Relaxed structures: Pm-3m Ba3SnO(110) on C2/m Lu2Si2O7(110)

3 cells of Ba3SnO(110) on 5 of Lu2Si2O7(110), with [1-10] along [1-1-2]; the film is strained by +5.0% and −2.6% in the plane and −0.6% along its normal. The learned potential PET-MAD placed the film on the substrate, for up to three pairs of terminations. DFT then relaxed up to 6 Å on each side of the interface, with the rest of the substrate held and the rest of the film rigid, and the same atoms of each slab alone.

The interface (27 Ba, 40 Lu, 149 O, 40 Si and 9 Sn atoms), relaxed in r2SCAN+rVV10:
265
Lattice="-5.4037 5.4596 0 -12.6894 -10.9192 0 0 0 46.08" pbc="T T F"
O -13.081 -8.24 6.669
O -13.786 -2.78 6.669
O -9.086 -2.78 6.669
O -4.387 -2.78 6.669
O -5.091 2.679 6.669
O -15.336 -5.094 6.924
O -10.637 -5.094 6.924
O -5.937 -5.094 6.924
O -6.642 0.365 6.924
O -1.942 0.365 6.924
Lu -16.286 -6.922 7.326
Lu -11.587 -6.923 7.326
Lu -12.291 -1.463 7.326
Lu -7.592 -1.463 7.326
Lu -2.893 -1.463 7.326
Si -13.925 -9.268 7.583
Si -14.629 -3.809 7.583
Si -9.929 -3.809 7.583
Si -5.23 -3.809 7.583
Si -5.934 1.651 7.583
O -15.042 -8.287 8.344
O -10.343 -8.288 8.344
O -11.047 -2.828 8.344
O -6.348 -2.828 8.344
O -7.052 2.632 8.344
O -12.967 -9.795 8.834
O -13.671 -4.335 8.834
O -8.972 -4.335 8.834
O -9.676 1.124 8.834
O -4.977 1.124 8.834
O -16.976 -6.572 9.275
O -12.277 -6.572 9.275
O -12.981 -1.112 9.275
O -8.282 -1.112 9.275
O -3.582 -1.112 9.275
Si -17.853 -5.375 9.967
Si -13.154 -5.375 9.967
Si -8.454 -5.375 9.967
Si -9.158 0.084 9.967
Si -4.459 0.084 9.967
Lu -15.531 -7.928 10.435
Lu -10.832 -7.928 10.435
Lu -11.536 -2.468 10.435
Lu -6.837 -2.468 10.435
Lu -7.541 2.991 10.435
O -14.396 -6.052 10.761
O -9.697 -6.052 10.761
O -10.401 -0.592 10.761
O -5.702 -0.592 10.761
O -1.002 -0.593 10.761
O -11.541 -9.92 10.964
O -12.246 -4.461 10.964
O -7.546 -4.461 10.964
O -8.251 0.999 10.964
O -3.551 0.999 10.964
O -14.108 -8.656 12.045
O -14.812 -3.196 12.045
O -10.113 -3.196 12.045
O -5.413 -3.196 12.045
O -6.118 2.264 12.045
O -11.973 -6.996 12.064
O -12.677 -1.536 12.064
O -7.978 -1.536 12.064
O -3.279 -1.536 12.064
O -3.983 3.923 12.064
Lu -15.507 -5.204 12.482
Lu -10.807 -5.204 12.482
Lu -6.108 -5.204 12.482
Lu -6.812 0.255 12.482
Lu -2.113 0.255 12.482
Si -13.181 -7.646 12.93
Si -13.885 -2.186 12.93
Si -9.185 -2.186 12.93
Si -4.486 -2.186 12.93
Si -5.19 3.274 12.93
O -14.108 -6.513 13.652
O -9.408 -6.513 13.652
O -10.113 -1.053 13.652
O -5.413 -1.053 13.652
O -6.118 4.406 13.652
O -12.453 -8.517 14.092
O -13.157 -3.057 14.092
O -8.458 -3.057 14.092
O -3.758 -3.057 14.092
O -4.463 2.402 14.092
O -16.201 -5.061 14.532
O -11.502 -5.061 14.532
O -6.803 -5.061 14.532
O -7.507 0.399 14.532
O -2.808 0.399 14.532
Si -11.725 -9.388 15.254
Si -12.429 -3.929 15.254
Si -7.73 -3.929 15.254
Si -8.434 1.531 15.254
Si -3.735 1.531 15.254
Lu -14.802 -6.37 15.702
Lu -10.103 -6.37 15.702
Lu -10.807 -0.91 15.702
Lu -6.108 -0.91 15.702
Lu -1.409 -0.91 15.702
O -12.933 -10.038 16.12
O -10.798 -8.378 16.139
O -13.637 -4.578 16.12
O -8.938 -4.578 16.12
O -11.502 -2.919 16.139
O -6.803 -2.919 16.139
O -9.642 0.881 16.12
O -4.942 0.881 16.12
O -7.507 2.541 16.139
O -2.808 2.541 16.139
O -13.403 -7.127 17.286
O -8.704 -7.127 17.286
O -15.968 -5.467 17.305
O -11.269 -5.467 17.305
O -6.569 -5.467 17.305
O -9.408 -1.667 17.286
O -4.709 -1.667 17.286
O -7.274 -0.008 17.305
O -2.574 -0.008 17.305
O -5.413 3.792 17.286
Lu -14.098 -9.135 17.723
Lu -14.802 -3.676 17.723
Lu -10.103 -3.676 17.723
Lu -5.404 -3.676 17.723
Lu -6.108 1.784 17.723
Si -17.176 -6.117 18.171
Si -12.476 -6.117 18.171
Si -7.777 -6.117 18.171
Si -8.481 -0.657 18.171
Si -3.782 -0.657 18.171
O -12.699 -10.444 18.893
O -13.403 -4.985 18.893
O -8.704 -4.984 18.893
O -9.408 0.475 18.893
O -4.709 0.475 18.893
O -16.448 -6.988 19.333
O -11.748 -6.988 19.333
O -12.453 -1.529 19.333
O -7.753 -1.529 19.333
O -3.054 -1.529 19.333
O -15.497 -3.532 19.773
O -10.798 -3.533 19.773
O -6.098 -3.533 19.773
O -6.803 1.927 19.773
O -2.103 1.927 19.773
Si -11.021 -7.86 20.495
Si -11.725 -2.4 20.495
Si -7.026 -2.4 20.495
Si -7.73 3.06 20.495
Si -3.031 3.06 20.495
Lu -14.098 -4.841 20.944
Lu -9.399 -4.841 20.944
Lu -10.103 0.618 20.944
Lu -5.404 0.618 20.944
Lu -0.704 0.618 20.944
O -12.228 -8.509 21.361
O -14.793 -6.85 21.38
O -10.093 -6.85 21.38
O -12.933 -3.05 21.361
O -8.233 -3.05 21.361
O -10.798 -1.39 21.38
O -6.098 -1.39 21.38
O -8.938 2.41 21.361
O -4.238 2.41 21.361
O -6.803 4.07 21.38
O -17.385 -5.591 22.398
O -7.981 -5.604 22.356
O -3.979 -0.139 22.365
O -12.704 -5.569 22.47
O -8.706 -0.121 22.485
O -15.21 -3.972 22.625
O -10.545 -3.952 22.64
O -5.803 -3.942 22.589
O -1.79 1.458 22.647
O -6.539 1.487 22.675
Lu -13.336 -7.591 22.924
Lu -9.375 -2.142 22.917
Lu -5.375 3.329 22.94
Lu -14.048 -2.137 23.007
Lu -4.631 -2.12 22.996
Si -7.006 -4.737 23.317
Si -16.438 -4.707 23.385
Si -11.812 -4.601 23.45
Si -3.041 0.727 23.373
Si -7.803 0.823 23.47
O -3.918 1.892 24.119
O -11.879 -9.034 24.201
O -7.856 -3.651 24.186
O -12.711 -3.464 24.198
O -11.755 -0.514 24.173
O -8.711 1.969 24.205
O -15.853 -5.91 24.342
O -2.547 -0.481 24.364
O -11.207 -5.653 24.529
O -7.246 -0.227 24.592
O -13.703 -7.247 24.996
O -9.679 -1.862 25.03
O -9.174 -7.142 25.112
O -5.184 -1.725 25.115
O -5.762 3.72 25.058
Si -10.912 -0.885 25.514
Si -14.88 -6.29 25.597
Si -1.609 -0.832 25.69
Si -10.329 -6.176 25.795
Si -6.287 -0.714 25.825
Lu -4.498 2.358 26.039
Lu -12.596 -8.644 26.137
Lu -8.474 -3.21 26.095
Lu -4.055 -3.145 26.235
O -14.352 -4.946 26.293
Lu -13.448 -3.025 26.326
O -10.405 0.44 26.251
O -1.142 0.59 26.273
O -11.78 -1.815 26.485
O -5.611 0.596 26.511
O -9.665 -4.893 26.565
O -2.405 -1.876 26.638
O -15.645 -7.264 26.651
O -11.252 -7.089 26.76
O -7.138 -1.692 26.828
Ba -10.649 -1.277 28.715
Ba -6.681 2.153 28.732
Ba -15.069 -5.596 28.787
Ba -10.537 -5.311 29.187
Ba -6.727 -1.544 29.693
Sn -13.638 -2.578 29.823
O -9.24 -3.188 29.867
Ba -2.704 1.748 30.035
O -5.2 0.438 30.19
Sn -9.597 1.497 30.163
O -13.818 -7.214 30.251
Sn -5.351 4.8 30.352
Ba -11.934 -8.31 31.749
Ba -7.598 -4.696 31.909
Ba -10.443 -2.303 31.998
Ba -14.595 -5.747 32.142
Ba -3.59 -1.03 32.087
Ba -6.231 1.589 32.129
Sn -11.269 -5.15 33.915
O -16.081 -4.239 33.912
Ba -13.967 -2.422 33.912
Sn -7.039 -1.51 33.915
O -11.851 -0.6 33.912
Ba -9.737 1.217 33.912
Sn -2.809 2.13 33.915
O -7.621 3.04 33.912
Ba -5.507 4.857 33.912
Ba -14.529 -5.753 35.561
Ba -10.299 -2.113 35.561
Ba -6.07 1.527 35.561
Ba -11.833 -8.467 36.069
Ba -7.603 -4.827 36.069
Ba -3.373 -1.188 36.069
Sn -13.812 -2.513 37.574
Sn -9.582 1.127 37.574
Sn -5.352 4.767 37.574
O -13.743 -6.838 37.732
O -9.513 -3.198 37.732
O -5.283 0.442 37.732
Ba -11.108 -5.219 37.751
Ba -6.878 -1.579 37.751
Ba -2.648 2.06 37.751
Ba -14.992 -5.294 39.217
Ba -10.762 -1.655 39.217
Ba -6.533 1.985 39.217

The strained slab of Pm-3m Ba3SnO(110) alone (27 Ba, 9 O and 9 Sn atoms), relaxed in r2SCAN+rVV10:
45
Lattice="-5.4037 5.4596 0 -12.6894 -10.9192 0 0 0 24" pbc="T T F"
Ba -15.047 -5.223 6.646
Ba -10.814 -1.588 6.646
Ba -6.58 2.048 6.647
O -13.79 -6.816 8.105
Ba -11.046 -5.248 8.132
O -9.567 -3.18 8.107
Ba -6.818 -1.609 8.137
O -5.336 0.456 8.11
Ba -2.569 2.032 8.127
Sn -13.784 -2.49 8.374
Sn -9.553 1.148 8.373
Sn -5.321 4.789 8.372
Ba -11.838 -8.42 10.068
Ba -7.612 -4.782 10.064
Ba -3.383 -1.142 10.06
Ba -14.553 -5.715 10.226
Ba -10.325 -2.075 10.227
Ba -6.089 1.568 10.227
Sn -11.21 -5.158 12.044
O -16.022 -4.248 12.041
Ba -13.908 -2.431 12.041
Sn -6.98 -1.518 12.044
O -11.792 -0.608 12.041
Ba -9.678 1.209 12.041
Sn -2.75 2.122 12.044
O -7.562 3.032 12.041
Ba -5.448 4.849 12.041
Ba -14.47 -5.761 13.69
Ba -10.24 -2.122 13.69
Ba -6.011 1.518 13.69
Ba -11.773 -8.475 14.197
Ba -7.544 -4.836 14.197
Ba -3.314 -1.196 14.197
Sn -13.752 -2.521 15.703
Sn -9.523 1.119 15.703
Sn -5.293 4.758 15.703
O -13.684 -6.846 15.861
Ba -11.049 -5.228 15.88
O -9.454 -3.206 15.861
Ba -6.819 -1.588 15.88
O -5.224 0.434 15.861
Ba -2.589 2.052 15.88
Ba -14.933 -5.303 17.346
Ba -10.703 -1.663 17.346
Ba -6.474 1.977 17.346
